Relaxed surfaces of CuV4Ge3 (I4/mcm)

Miller indices refer to the conventional cell with roughly a = 9.4 Å, c = 4.7 Å. A slab's termination, or an adsorbate's site, needn't be the most stable one. Unless it was free, the lattice is the bulk crystal's, which may come from another functional.

A (101) slab (4 Cu, 12 Ge and 16 V atoms), relaxed in RPBE with the first 16 atoms held:
32
Lattice="7.2417 0 0 0.8058 7.1968 0 0 0 22.4973" pbc="T T F"
V 3.569 0.308 9.44
Ge 7.709 4.807 9.784
V 2.521 3.309 10.05
Ge 1.209 1.081 10.168
Cu 5.233 4.679 10.168
V 6.09 0.025 10.287
Ge 4.83 2.232 10.553
V 2.521 5.846 10.897
V 7.139 2.792 11.601
Ge 4.83 6.406 11.945
V 2.763 1.416 12.211
Ge 0.403 0.36 12.329
Cu 4.427 3.959 12.329
V 7.139 5.329 12.447
Ge 1.95 3.831 12.713
V 5.284 1.134 13.057
Ge 5.596 0.608 7.701
Ge 2.066 1.697 7.691
V 1.521 4.134 7.687
Cu 6.21 5.295 7.871
V 4.293 2.818 8.145
Ge 3.657 5.335 8.214
V 1.387 6.757 8.312
V 6.96 2.566 8.77
V 2.699 6.072 13.728
V 1.031 1.881 14.185
Ge 6.002 3.303 14.283
V 5.366 5.82 14.352
Cu 3.449 3.343 14.626
Ge 3.257 0.833 14.796
V 0.896 4.504 14.811
Ge 7.593 6.941 14.806

A (101) slab with H added as an adsorbate (4 Cu, 12 Ge, 1 H and 16 V atoms), relaxed in RPBE with the first 17 atoms held:
33
Lattice="7.2417 0 0 0.8058 7.1968 0 0 0 22.4973" pbc="T T F"
Ge 2.066 1.697 6.441
V 1.521 4.134 6.437
Ge 5.596 0.608 6.451
Cu 6.21 5.295 6.621
V 4.293 2.818 6.895
Ge 3.657 5.335 6.964
V 1.387 6.757 7.062
V 6.96 2.566 7.52
V 3.569 0.308 8.19
Ge 7.709 4.807 8.534
V 2.521 3.309 8.8
Ge 1.209 1.081 8.918
Cu 5.233 4.679 8.918
V 6.09 0.025 9.037
Ge 4.83 2.232 9.303
V 2.521 5.846 9.647
V 7.139 2.792 10.351
Ge 4.817 6.411 10.64
V 2.724 1.424 10.93
Ge 0.362 0.324 11.134
Cu 4.571 3.907 11.177
Ge 2.038 3.868 11.304
V 7.115 5.377 11.287
V 5.329 1.123 11.828
V 2.722 6.059 12.443
V 1.112 1.879 12.969
Ge 6.029 3.24 13.114
V 5.444 5.779 13.089
Cu 3.464 3.333 13.345
Ge 3.318 0.747 13.459
V 0.91 4.463 13.462
Ge 7.663 6.925 13.615
H 1.758 3.053 14.244

A (101) slab with N added as an adsorbate (4 Cu, 12 Ge, 1 N and 16 V atoms), relaxed in RPBE with the first 17 atoms held:
33
Lattice="7.2417 0 0 0.8058 7.1968 0 0 0 22.4973" pbc="T T F"
Ge 2.066 1.697 6.441
V 1.521 4.134 6.437
Ge 5.596 0.608 6.451
Cu 6.21 5.295 6.621
V 4.293 2.818 6.895
Ge 3.657 5.335 6.964
V 1.387 6.757 7.062
V 6.96 2.566 7.52
V 3.569 0.308 8.19
Ge 7.709 4.807 8.534
V 2.521 3.309 8.8
Ge 1.209 1.081 8.918
Cu 5.233 4.679 8.918
V 6.09 0.025 9.037
Ge 4.83 2.232 9.303
V 2.521 5.846 9.647
V 7.139 2.792 10.351
Ge 4.854 6.396 10.721
V 2.74 1.416 10.948
Ge 0.336 0.338 11.137
Cu 4.574 3.884 11.151
V 7.159 5.34 11.182
Ge 2.017 3.844 11.336
V 5.333 1.167 11.881
V 2.752 6.092 12.411
V 1.16 1.893 12.913
Ge 6.331 3.39 12.995
V 5.066 5.628 13.341
Cu 3.775 3.112 13.39
Ge 3.321 0.801 13.572
Ge 7.561 6.821 13.562
V 1.523 4.546 13.754
N 3.352 4.971 13.983

A (101) slab with N added as an adsorbate (4 Cu, 12 Ge, 1 N and 16 V atoms), relaxed in RPBE with the first 17 atoms held:
33
Lattice="7.2417 0 0 0.8058 7.1968 0 0 0 22.4973" pbc="T T F"
Ge 2.066 1.697 6.441
V 1.521 4.134 6.437
Ge 5.596 0.608 6.451
Cu 6.21 5.295 6.621
V 4.293 2.818 6.895
Ge 3.657 5.335 6.964
V 1.387 6.757 7.062
V 6.96 2.566 7.52
V 3.569 0.308 8.19
Ge 7.709 4.807 8.534
V 2.521 3.309 8.8
Ge 1.209 1.081 8.918
Cu 5.233 4.679 8.918
V 6.09 0.025 9.037
Ge 4.83 2.232 9.303
V 2.521 5.846 9.647
V 7.139 2.792 10.351
Ge 4.825 6.421 10.635
V 2.74 1.431 10.929
Ge 0.408 0.341 11.163
Cu 4.509 3.911 11.175
V 7.109 5.408 11.216
Ge 2 3.857 11.316
V 5.375 1.15 11.806
V 2.753 6.009 12.432
Ge 6.114 3.255 12.984
V 5.527 5.699 13.045
V 1.172 1.8 13.162
Ge 3.442 0.638 13.374
Cu 3.521 3.219 13.368
V 1.031 4.399 13.593
Ge 7.717 6.884 13.623
N 1.76 2.972 14.425

A (101) slab (4 Cu, 12 Ge and 16 V atoms), relaxed in RPBE with the first 17 atoms held:
32
Lattice="7.2417 0 0 0.8058 7.1968 0 0 0 22.4973" pbc="T T F"
Ge 2.066 1.697 6.441
V 1.521 4.134 6.437
Ge 5.596 0.608 6.451
Cu 6.21 5.295 6.621
V 4.293 2.818 6.895
Ge 3.657 5.335 6.964
V 1.387 6.757 7.062
V 6.96 2.566 7.52
V 3.569 0.308 8.19
Ge 7.709 4.807 8.534
V 2.521 3.309 8.8
Ge 1.209 1.081 8.918
Cu 5.233 4.679 8.918
V 6.09 0.025 9.037
Ge 4.83 2.232 9.303
V 2.521 5.846 9.647
V 7.139 2.792 10.351
Ge 4.825 6.414 10.641
V 2.715 1.42 10.929
Ge 0.35 0.319 11.126
Cu 4.578 3.918 11.186
Ge 2.05 3.875 11.311
V 7.122 5.369 11.32
V 5.324 1.13 11.849
V 2.735 6.084 12.45
V 1.062 1.922 12.877
Ge 6.03 3.298 13.117
V 5.4 5.845 13.108
Cu 3.43 3.358 13.357
Ge 3.266 0.857 13.517
V 0.953 4.501 13.483
Ge 7.641 6.945 13.621
